Relaxed structures from a DFT study of the aqueous equilibrium [Ce(SO4)2(H2O)6]⁻ ⇌ [Ce(SO4)2(OH)(H2O)5]²⁻ + H⁺; ligand, in any protonation state: sulfate

They can include metastable forms and fragments. Learned potentials proposed many of the starting structures.

A dissolved species (1 Ce, 7 H, 12 O and 2 S atoms, charge -2, doublet), relaxed in B3LYP-D4 in a continuum of water:
22
pbc="F F F"
Ce 0.14 0.229 -1.095
O -1.484 1.853 -0.285
S -2.674 1.815 0.65
O -3.616 0.783 0.13
O -2.184 1.419 1.996
O -3.31 3.137 0.684
O 2.338 0.546 -0.101
S 3.161 -0.17 0.949
O 4.478 0.469 1.056
O 3.293 -1.592 0.52
O 2.421 -0.097 2.236
O 1.169 -2.124 -1.031
O -2.11 -1.015 -1.171
O 0.448 0.93 -3.164
O -0.19 -0.372 1.44
H 0.674 -0.226 1.894
H 0.611 -2.81 -0.634
H -2.114 -1.866 -0.707
H 0.579 1.321 -4.035
H 1.978 -2.06 -0.45
H -2.768 -0.441 -0.691
H -0.84 0.271 1.811

A dissolved species (1 Ce, 9 H, 13 O and 2 S atoms, charge -2, doublet), relaxed in B3LYP-D4 in a continuum of water:
25
pbc="F F F"
Ce -0.095 -0.058 0.043
O 2.432 0.353 0.185
S 2.754 -0.447 1.421
O 1.542 -1.319 1.613
O 3.969 -1.242 1.24
O 2.869 0.475 2.578
O 0.17 0.073 -2.469
S 0.324 -1.39 -2.819
O 0.57 -2.047 -1.487
O 1.449 -1.597 -3.733
O -0.947 -1.885 -3.391
O -1.466 -1.332 1.862
O 0.304 2.583 -0.64
O 0.246 1.365 2.256
O -2.387 -1.204 -1.011
O -1.991 1.361 -0.25
H -2.501 1.634 0.526
H -2.162 -1.402 -1.944
H -1.229 -1.092 2.772
H 1.175 1.218 2.555
H 0.525 2.623 -1.583
H -2.636 -0.252 -0.97
H -0.683 2.46 -0.605
H -2.424 -1.191 1.8
H 0.191 2.312 2.053

A dissolved species (1 Ce, 7 H, 12 O and 2 S atoms, charge -2, doublet), relaxed in B3LYP-D4 in a continuum of water:
22
pbc="F F F"
Ce 0.067 0.245 -1.032
O -1.283 2.037 -0.085
S -2.421 2.112 0.91
O -3.513 1.23 0.407
O -1.92 1.601 2.213
O -2.879 3.502 1.026
O 2.305 0.307 -0.087
S 3.092 -0.547 0.885
O 4.462 -0.033 0.986
O 3.081 -1.943 0.36
O 2.399 -0.497 2.199
O 0.851 -2.208 -1.116
O -2.331 -0.706 -1.044
O 0.415 0.809 -3.136
O -0.243 -0.443 1.479
H 0.648 -0.426 1.903
H 1.711 -2.237 -0.613
H -2.423 -1.566 -0.606
H 0.591 1.103 -4.037
H 1.051 -2.535 -2.006
H -2.878 -0.069 -0.507
H -0.785 0.266 1.903

A dissolved species (1 Ce, 5 H, 11 O and 2 S atoms, charge -2, doublet), relaxed in B3LYP-D4 in a continuum of water:
19
pbc="F F F"
Ce -0.312 0.288 -0.027
O 1.84 -0.352 -1.306
S 2.46 -1.261 -0.278
O 1.327 -1.56 0.672
O 3.514 -0.516 0.454
O 2.987 -2.484 -0.887
O -2.622 -0.727 0.085
S -2.624 -1.576 -1.169
O -1.257 -1.32 -1.76
O -3.676 -1.123 -2.088
O -2.775 -2.995 -0.822
O -0.504 2.112 -1.279
O 1.702 1.435 1.28
O -1.29 1.136 2.221
H -2.256 1.211 2.271
H 2.512 0.904 1.096
H 0.031 2.53 -1.967
H 1.891 2.322 0.937
H -0.947 1.976 2.567

A dissolved species (1 Ce, 9 H, 13 O and 2 S atoms, charge -2, doublet), relaxed in B3LYP-D4 in a continuum of water:
25
pbc="F F F"
Ce 0.5 -0.233 0.075
O 0.035 1.522 1.758
S -1.222 2.19 2.258
O -1.883 2.843 1.093
O -2.108 1.127 2.811
O -0.882 3.179 3.289
O 0.511 -2.725 -0.517
S -0.65 -2.778 -1.48
O -0.12 -2.804 -2.865
O -1.515 -3.928 -1.209
O -1.371 -1.479 -1.25
O 2.591 -0.671 0.922
O -0.875 1.654 -1.107
O -1.081 -1.187 1.899
O 1.371 -0.492 -2.406
O 2.479 1.652 -0.392
H 3.09 -1.473 0.716
H -1.585 1.299 -1.663
H -1.328 2.155 -0.377
H -1.552 -0.408 2.3
H -1.777 -1.778 1.573
H 0.922 -1.27 -2.814
H 1.138 0.266 -2.963
H 2.385 2.397 0.222
H 2.928 0.942 0.128

A dissolved species (1 Ce, 7 H, 12 O and 2 S atoms, charge -2, doublet), relaxed in B3LYP-D4 in a continuum of water:
22
pbc="F F F"
Ce -0.683 0.581 -0.164
O -0.679 -1.712 -1.028
S -0.214 -3.056 -0.519
O 1.234 -2.949 -0.195
O -0.45 -4.08 -1.545
O -0.986 -3.356 0.721
O 1.027 2.483 -0.441
S 1.777 1.945 -1.634
O 3.049 1.341 -1.178
O 0.873 0.86 -2.164
O 1.999 2.988 -2.638
O 1.673 -0.391 0.628
O -1.548 -0.938 1.741
O -0.727 2.009 2.022
O -2.51 1.451 -1.033
H -0.499 2.943 1.886
H -3.282 1.846 -1.451
H 2.357 0.051 0.083
H -1.108 -0.813 2.596
H -1.38 -1.885 1.483
H -1.576 2.021 2.492
H 1.653 -1.337 0.337

A dissolved species (1 Ce, 5 H, 11 O and 2 S atoms, charge -2, doublet), relaxed in B3LYP-D4 in a continuum of water:
19
pbc="F F F"
Ce -0.167 0.739 0.487
O -2.048 -0.94 0.728
S -2.662 -0.845 -0.649
O -2.059 0.415 -1.218
O -4.12 -0.749 -0.572
O -2.226 -2.005 -1.456
O 0.964 -0.957 1.973
S 2.379 -0.869 1.449
O 3.343 -0.786 2.548
O 2.372 0.399 0.631
O 2.643 -2.024 0.567
O -0.728 2.415 1.798
O 0.716 2.264 -1.41
O 0.521 -1.251 -1.193
H -0.961 3.152 2.373
H -0.271 -1.802 -1.358
H 1.051 1.775 -2.179
H 0.065 2.886 -1.771
H 1.188 -1.815 -0.749

A dissolved species (1 Ce, 11 H, 14 O and 2 S atoms, charge -2, doublet), relaxed in B3LYP-D4 in a continuum of water:
28
pbc="F F F"
Ce -0.375 0.254 0.495
O 0.272 2.022 -1.051
S 1.564 2.634 -1.542
O 1.261 3.792 -2.392
O 2.352 3.043 -0.344
O 2.306 1.59 -2.297
O -0.925 -1.41 -1.307
S -0.548 -2.868 -1.355
O -1.322 -3.555 -2.395
O 0.912 -2.961 -1.61
O -0.854 -3.444 -0.002
O -1.608 1.611 1.906
O -2.759 1.239 -0.486
O 0.589 -1.86 1.724
O 1.921 -0.564 -0.63
O -2.341 -1.406 1.236
O 1.612 1.44 1.678
H 2.139 0.083 -1.341
H -1.223 2.439 2.226
H -2.017 -2.265 0.885
H -2.657 1.683 0.391
H 0.185 -2.609 1.222
H 1.961 2.093 1.011
H 1.293 1.975 2.421
H 1.689 -1.411 -1.075
H -2.409 -1.529 2.195
H -2.561 1.924 -1.143
H 1.545 -1.938 1.581

A dissolved species (1 Ce, 13 H, 15 O and 2 S atoms, charge -2, doublet), relaxed in B3LYP-D4 in a continuum of water:
31
pbc="F F F"
Ce 0.06 -0.509 0.211
O -2.283 -0.211 0.924
S -3.226 0.956 1.079
O -3.344 1.627 -0.245
O -2.626 1.898 2.067
O -4.534 0.475 1.543
O 1.701 1.388 -0.4
S 2.059 2.104 -1.677
O 3.103 3.103 -1.41
O 2.543 1.081 -2.65
O 0.825 2.75 -2.202
O 0.185 -2.888 0.62
O -0.056 -1.541 2.846
O 0.02 1.488 1.873
O -1.087 0.932 -1.573
O 1.399 -1.218 -1.899
O 2.553 -0.705 1.112
O -1.473 -2.254 -1.306
H -0.979 -2.826 -0.657
H -1.924 1.293 -1.187
H 0.11 -2.303 2.224
H 0.44 2.199 1.363
H 1.85 -0.416 -2.28
H 3.036 -1.462 0.747
H 1.005 -3.351 0.398
H -0.518 1.698 -1.833
H 0.795 -1.374 3.277
H 2.85 0.069 0.595
H -0.927 1.757 2.008
H 0.825 -1.559 -2.601
H -2.379 -2.201 -0.965

A dissolved species (1 Ce, 13 H, 15 O and 2 S atoms, charge -2, doublet), relaxed in B3LYP-D4 in a continuum of water:
31
pbc="F F F"
Ce 0.059 -0.504 0.209
O -2.286 -0.21 0.924
S -3.229 0.958 1.072
O -3.346 1.623 -0.255
O -2.632 1.903 2.058
O -4.538 0.477 1.535
O 1.682 1.403 -0.404
S 2.043 2.114 -1.682
O 3.072 3.128 -1.414
O 2.551 1.089 -2.642
O 0.807 2.74 -2.225
O 0.224 -2.887 0.608
O -0.063 -1.565 2.841
O 0.013 1.485 1.88
O -1.095 0.916 -1.583
O 1.405 -1.211 -1.895
O 2.544 -0.668 1.137
O -1.463 -2.277 -1.299
H -0.951 -2.841 -0.657
H -1.932 1.279 -1.197
H 0.124 -2.315 2.21
H 0.438 2.197 1.374
H 1.856 -0.408 -2.277
H 3.032 -1.431 0.792
H 1.05 -3.34 0.387
H -0.528 1.681 -1.849
H 0.781 -1.386 3.281
H 2.847 0.097 0.611
H -0.935 1.756 2.009
H 0.837 -1.558 -2.599
H -2.367 -2.244 -0.952

A dissolved species (1 Ce, 9 H, 13 O and 2 S atoms, charge -2, doublet), relaxed in B3LYP-D4 in a continuum of water:
25
pbc="F F F"
Ce 0.032 -0.404 0.495
O -0.509 3.384 -0.933
S 0.456 3.297 0.2
O 0.126 2.064 0.999
O 0.362 4.487 1.058
O 1.84 3.137 -0.332
O 0.564 -1.86 -1.637
S 1.046 -3.099 -0.936
O 1.34 -2.637 0.468
O 2.241 -3.655 -1.575
O -0.06 -4.091 -0.895
O -1.006 0.82 -1.593
O -1.802 -2.276 0.253
O 2.309 0.502 -0.327
O 0.42 -0.685 2.706
O -2.316 0.561 1.281
H 2.244 1.494 -0.396
H -0.541 0.597 -2.414
H -0.873 1.797 -1.466
H -1.369 -3.081 -0.122
H -2.187 -2.555 1.098
H 2.553 0.186 -1.21
H 0.195 -0.004 3.355
H -2.067 1.5 1.333
H -2.996 0.52 0.589

A dissolved species (1 Ce, 5 H, 11 O and 2 S atoms, charge -2, doublet), relaxed in B3LYP-D4 in a continuum of water:
19
pbc="F F F"
Ce 0.321 -0.175 -0.002
O 0.323 -2.719 -0.22
S -0.499 -2.872 -1.479
O -0.823 -1.444 -1.858
O 0.294 -3.515 -2.535
O -1.735 -3.615 -1.195
O -2.009 0.727 0.574
S -1.977 2.014 -0.211
O -0.819 1.831 -1.157
O -3.231 2.235 -0.932
O -1.673 3.133 0.715
O 0.621 1.863 1.666
O 1.459 -1.144 2.128
O 2.128 0.334 -1.191
H 2.024 -0.528 2.622
H 2.263 0.968 -1.909
H 1.443 2.35 1.503
H -0.106 2.502 1.477
H 1.996 -1.943 2.005

A dissolved species with 12 outer waters (1 Ce, 33 H, 25 O and 2 S atoms, charge -2, doublet), relaxed in B3LYP-D4 in a continuum of water:
61
pbc="F F F"
Ce 0.037 -0.224 1.395
O 0.166 3.559 -0.355
S 1.021 3.433 0.878
O 0.413 2.35 1.725
O 1.026 4.705 1.614
O 2.388 3.035 0.487
O 0.397 -2.033 -0.679
S 0.981 -3.125 0.159
O 1.319 -2.463 1.468
O 2.181 -3.693 -0.468
O -0.04 -4.171 0.407
O -1.034 1.061 -0.677
O -1.744 -2.213 1.524
O 2.196 0.346 0.148
O 0.763 -0.183 3.511
O -2.315 0.447 2.346
H 2.413 1.299 0.283
H -0.874 0.748 -1.598
H -0.71 1.99 -0.647
H -1.395 -3.047 1.145
H -2.457 -1.923 0.927
H 2.081 0.266 -0.833
H 0.731 0.608 4.067
H -2.387 1.423 2.484
H -2.938 0.228 1.626
O -2.072 3.135 2.679
H -2.39 3.566 1.851
H -1.146 2.89 2.447
O 3.869 -0.757 -4.066
H 3.148 -0.31 -3.558
H 3.792 -0.402 -4.964
O -2.476 4.299 0.172
H -1.549 4.083 -0.084
H -3.024 3.749 -0.408
O -3.333 -0.391 -0.178
H -4.18 -0.058 -0.509
H -2.659 0.286 -0.419
O -2.008 -4.917 -1.459
H -1.282 -4.782 -0.815
H -2.184 -4.001 -1.76
O -1.985 -2.134 -1.989
H -1.141 -2.172 -1.476
H -2.593 -1.635 -1.403
O 3.557 -5.642 0.949
H 3.059 -5.004 0.387
H 3.076 -6.478 0.859
O -0.635 5.361 3.777
H -1.312 4.675 3.609
H 0.008 5.188 3.056
O 2.764 -4.127 3.231
H 3.104 -4.747 2.552
H 2.236 -3.492 2.703
O -0.758 -0.039 -3.194
H -1.293 -0.834 -2.942
H -1.196 0.366 -3.956
O 1.895 0.431 -2.572
H 1.844 1.417 -2.651
H 0.996 0.135 -2.833
O 1.585 3.157 -2.683
H 1.059 3.346 -1.869
H 1.009 3.413 -3.419

A dissolved species with 12 outer waters (1 Ce, 33 H, 25 O and 2 S atoms, charge -2, doublet), relaxed in B3LYP-D4 in a continuum of water:
61
pbc="F F F"
Ce -0.212 -0.023 0.543
O -0.325 3.916 -0.455
S 0.818 3.585 0.461
O 0.434 2.339 1.211
O 1.058 4.68 1.398
O 2.025 3.279 -0.35
O -0.13 -1.575 -1.603
S 0.544 -2.757 -0.997
O 1.039 -2.269 0.338
O 1.682 -3.191 -1.835
O -0.416 -3.861 -0.795
O -0.913 1.398 -1.54
O -2.179 -1.876 0.48
O 2.159 0.531 -0.255
O -0.065 -0.46 2.818
O -2.476 1.088 1.189
H 2.25 1.505 -0.373
H -0.281 1.252 -2.297
H -0.833 2.347 -1.299
H -1.877 -2.692 0.039
H -2.253 -2.115 1.438
H 2.458 0.116 -1.097
H -0.273 0.335 3.341
H -2.523 2.077 1.189
H -3.062 0.818 0.453
O -0.765 -4.779 1.934
H -0.686 -4.508 0.997
H -1.144 -3.993 2.386
O 1.95 -4.059 2.237
H 1.063 -4.477 2.306
H 1.798 -3.417 1.509
O 0.85 1.067 -3.555
H 1.519 0.403 -3.283
H 1.31 1.939 -3.471
O -1.765 -2.432 3.096
H -1.123 -1.648 3.096
H -2.355 -2.316 3.854
O 1.893 -1.874 4.059
H 1.949 -2.678 3.5
H 1.191 -1.327 3.615
O 2.003 3.527 -3.12
H 2.074 3.448 -2.143
H 1.246 4.144 -3.232
O -0.242 5.193 -2.887
H -1.028 4.881 -3.36
H -0.309 4.788 -1.991
O -2.668 3.804 0.975
H -2.535 4.31 1.791
H -1.845 3.948 0.449
O -3.387 0.007 -1.305
H -3.06 -0.772 -0.813
H -2.57 0.488 -1.557
O -0.628 2.359 3.761
H -1.59 2.409 3.657
H -0.278 2.449 2.846
O 2.785 -0.764 -2.615
H 3.691 -0.812 -2.954
H 2.505 -1.693 -2.443
O 1.45 -5.524 -3.338
H 0.545 -5.838 -3.196
H 1.508 -4.701 -2.805

A dissolved species with 12 outer waters (1 Ce, 35 H, 26 O and 2 S atoms, charge -2, doublet), relaxed in B3LYP-D4 in a continuum of water:
64
pbc="F F F"
Ce 0.096 0.377 0.775
O 1.165 1.42 -1.272
S 1.303 2.824 -1.77
O -0.054 3.311 -2.158
O 1.826 3.666 -0.657
O 2.222 2.865 -2.919
O -0.353 -1.397 -0.97
S -0.419 -2.887 -0.94
O -0.624 -3.41 -2.304
O 0.871 -3.403 -0.383
O -1.529 -3.299 -0.043
O -0.897 1.584 2.601
O -1.651 1.784 -0.491
O 0.656 -1.102 2.851
O 2.269 -1.019 0.254
O -2.117 -0.931 1.3
O 2.088 1.951 1.496
H 2.809 -1.022 1.071
H -1.625 2.155 2.308
H -2.025 -1.846 0.955
H -2.04 2.472 0.104
H -0.099 -1 3.474
H 2.166 2.595 0.753
H 1.784 2.49 2.266
H 1.977 -1.941 0.098
H -2.206 -1.001 2.27
H -1.193 2.312 -1.186
H 0.752 -2.076 2.684
O -4.182 -3.289 -0.844
H -4.527 -4.182 -0.696
H -3.248 -3.325 -0.532
O -2.403 3.794 1.188
H -3.063 4.42 0.855
H -1.531 4.27 1.147
O 0.929 -3.745 2.326
H 1.816 -4.053 2.566
H 0.927 -3.712 1.34
O 0.095 4.887 1.184
H 0.399 4.49 2.028
H 0.66 4.466 0.497
O 3.315 -0.247 2.787
H 2.418 -0.549 3.044
H 3.13 0.612 2.354
O -3.162 -2.959 -3.468
H -2.239 -3.09 -3.167
H -3.672 -3.068 -2.636
O 3.126 -4.171 -1.771
H 2.319 -3.942 -1.256
H 3.235 -5.126 -1.652
O 0.789 3.344 3.416
H 0.915 3.372 4.375
H 0.08 2.636 3.215
O 1.273 1.892 -5.378
H 0.318 2.049 -5.219
H 1.681 2.202 -4.541
O -1.704 -0.404 4.046
H -2.002 -0.188 4.941
H -1.46 0.469 3.587
O -1.337 2.486 -4.444
H -0.901 2.803 -3.617
H -1.718 3.282 -4.845
O 1.574 -3.588 -4.071
H 0.76 -3.484 -3.536
H 2.243 -3.82 -3.392

A dissolved species with 12 outer waters (1 Ce, 35 H, 26 O and 2 S atoms, charge -2, doublet), relaxed in B3LYP-D4 in a continuum of water:
64
pbc="F F F"
Ce 0.408 0.436 0.766
O 1.227 0.796 -1.695
S 1.228 2.035 -2.549
O -0.185 2.345 -2.912
O 1.791 3.148 -1.737
O 2.029 1.807 -3.76
O -0.191 -1.654 -0.339
S 0.077 -3.123 -0.307
O -0.924 -3.785 -1.17
O 1.461 -3.359 -0.791
O -0.038 -3.603 1.099
O -0.04 1.88 2.573
O -1.377 1.757 -0.552
O 0.582 -1.415 2.666
O 2.64 -0.993 0.42
O -2.05 -0.173 1.504
O 2.468 2.028 0.7
H 3.022 -1.165 1.311
H -0.414 1.528 3.394
H -2.411 -0.903 0.96
H -1.616 2.523 0.026
H -0.173 -1.358 3.294
H 2.382 2.491 -0.164
H 2.346 2.735 1.378
H 2.435 -1.871 0.044
H -2.076 -0.508 2.425
H -1.061 2.114 -1.417
H 0.428 -2.27 2.194
O 3.274 -1.266 3.109
H 2.294 -1.368 3.154
H 3.633 -2.112 3.416
O -1.625 3.621 1.368
H -1.098 2.979 1.941
H -2.436 3.838 1.85
O -3.408 0.152 -1.618
H -2.939 0.104 -2.487
H -2.804 0.724 -1.095
O 1.664 3.946 2.51
H 1.305 4.437 1.74
H 0.993 3.222 2.664
O -1.825 0.183 -3.878
H -1.186 0.861 -3.572
H -1.366 -0.687 -3.8
O -1.86 -1.502 3.929
H -2.287 -1.461 4.797
H -2.201 -2.314 3.47
O -2.56 -3.529 2.263
H -3.049 -3.055 1.563
H -1.663 -3.634 1.868
O 0.493 4.923 0.062
H 0.844 4.267 -0.577
H -0.337 4.535 0.409
O -0.648 -2.327 -3.714
H -0.886 -2.834 -2.911
H 0.293 -2.077 -3.557
O 1.915 -1.595 -2.909
H 1.655 -0.748 -2.476
H 1.891 -2.255 -2.182
O 4.128 -0.061 -3.759
H 3.545 -0.793 -3.47
H 3.503 0.695 -3.771
O -3.283 -2.199 -0.239
H -2.573 -2.723 -0.657
H -3.367 -1.388 -0.804

A dissolved species with 12 outer waters (1 Ce, 37 H, 27 O and 2 S atoms, charge -2, doublet), relaxed in B3LYP-D4 in a continuum of water:
67
pbc="F F F"
Ce 0.334 0.318 0.458
O 0.493 1.448 -1.709
S 0.92 2.782 -2.24
O -0.145 3.774 -1.876
O 2.192 3.18 -1.597
O 1.057 2.693 -3.704
O -0.058 -1.593 -1.125
S 0.387 -3.012 -1.253
O -0.268 -3.644 -2.41
O 1.865 -3.038 -1.413
O 0.017 -3.724 0.014
O -0.348 0.8 2.745
O -0.729 2.818 0.645
O 0.971 -1.865 1.839
O 2.584 -0.549 -0.488
O -2.283 -2.496 1.516
O 2.308 2.008 0.893
H 3.363 -0.442 0.1
H -1.228 1.203 2.689
H -1.557 -2.919 1.017
H -0.254 3.268 1.372
H 0.345 -1.886 2.605
H 2.365 2.545 0.066
H 1.969 2.597 1.606
H 2.533 -1.488 -0.768
H -1.884 -2.261 2.381
H -0.564 3.334 -0.176
H 0.741 -2.658 1.302
O -2.182 -0.125 0.211
H -2.765 0.598 0.535
H -2.348 -0.943 0.75
O -2.128 -5.518 0.054
H -1.326 -4.948 0.041
H -2.534 -5.339 0.915
O -3.366 2.283 0.637
H -2.449 2.614 0.805
H -3.935 2.695 1.304
O 4.462 0.294 1.385
H 3.793 1.012 1.341
H 4.131 -0.322 2.08
O -2.999 -3.901 -2.131
H -2.963 -4.461 -1.327
H -2.044 -3.79 -2.343
O 0.667 6.083 -0.554
H 0.413 5.27 -1.045
H 1.563 5.899 -0.238
O 0.876 3.128 2.906
H 0.449 2.221 3.02
H 1.024 3.496 3.789
O 2.754 -1.798 -3.828
H 2.074 -1.127 -4.057
H 2.428 -2.225 -3.01
O -3.6 -1.161 -2.031
H -3.414 -2.126 -1.996
H -3.07 -0.779 -1.301
O 3.411 -1.609 3.088
H 3.184 -1.325 3.986
H 2.542 -1.751 2.639
O 0.817 0.073 -4.623
H 0.909 1.004 -4.313
H 0.824 0.131 -5.59
O -2.858 2.932 -2.154
H -1.922 3.211 -2.074
H -3.134 2.733 -1.238
O -0.918 -1.503 3.73
H -0.781 -1.581 4.685
H -0.711 -0.538 3.46

A dissolved species with 12 outer waters (1 Ce, 37 H, 27 O and 2 S atoms, charge -2, doublet), relaxed in B3LYP-D4 in a continuum of water:
67
pbc="F F F"
Ce -0.289 0.171 0.057
O 0.669 1.378 -1.823
S 1.319 2.697 -2.112
O 0.254 3.732 -2.154
O 2.271 3.008 -1.006
O 2.034 2.595 -3.396
O -1.05 -1.694 -1.3
S -0.991 -3.186 -1.351
O -2.126 -3.691 -2.13
O 0.313 -3.569 -1.96
O -1.053 -3.689 0.058
O -1.537 0.278 2.118
O -0.986 2.704 0.255
O 0.39 -1.903 1.601
O 1.841 -1.245 -1.016
O -3.039 -2.044 1.444
O 1.856 1.177 1.012
H 2.416 -1.619 -0.307
H -2.238 0.944 2.166
H -2.361 -2.66 1.102
H -0.706 3.235 1.036
H -0.002 -1.849 2.505
H 2.089 1.942 0.436
H 1.58 1.52 1.889
H 1.436 -2.035 -1.425
H -2.535 -1.228 1.682
H -0.701 3.219 -0.527
H -0.071 -2.653 1.161
O -2.618 0.669 -1.043
H -3.124 1.272 -0.478
H -3.182 -0.143 -1.14
O 1.777 5.136 0.677
H 1.159 4.777 1.35
H 1.94 4.385 0.061
O -4.136 -1.619 -1.064
H -3.63 -2.283 -1.569
H -3.86 -1.78 -0.128
O 3.022 -2.61 1.087
H 2.145 -2.385 1.47
H 2.85 -3.456 0.607
O 0.453 1.627 3.37
H -0.304 1.096 2.989
H 0.616 1.28 4.259
O 2.285 -4.85 -0.396
H 1.681 -5.334 0.21
H 1.66 -4.398 -1.002
O -2.168 2.596 -3.133
H -1.335 3.015 -2.832
H -2.324 1.882 -2.482
O 0.225 6.926 -0.723
H 0.374 7.785 -0.303
H 0.797 6.297 -0.215
O 0.98 -2.17 -4.395
H 0.751 -2.65 -3.574
H 1.599 -1.464 -4.108
O -0.887 -1.444 4.008
H -1.588 -2.102 4.128
H -1.279 -0.749 3.403
O -0.088 4.083 2.461
H -0.709 4.599 2.995
H 0.114 3.259 2.975
O 0.173 -5.909 1.12
H 0.23 -5.732 2.071
H -0.333 -5.147 0.752
O 2.827 -0.223 -3.423
H 2.569 -0.487 -2.511
H 2.555 0.715 -3.494
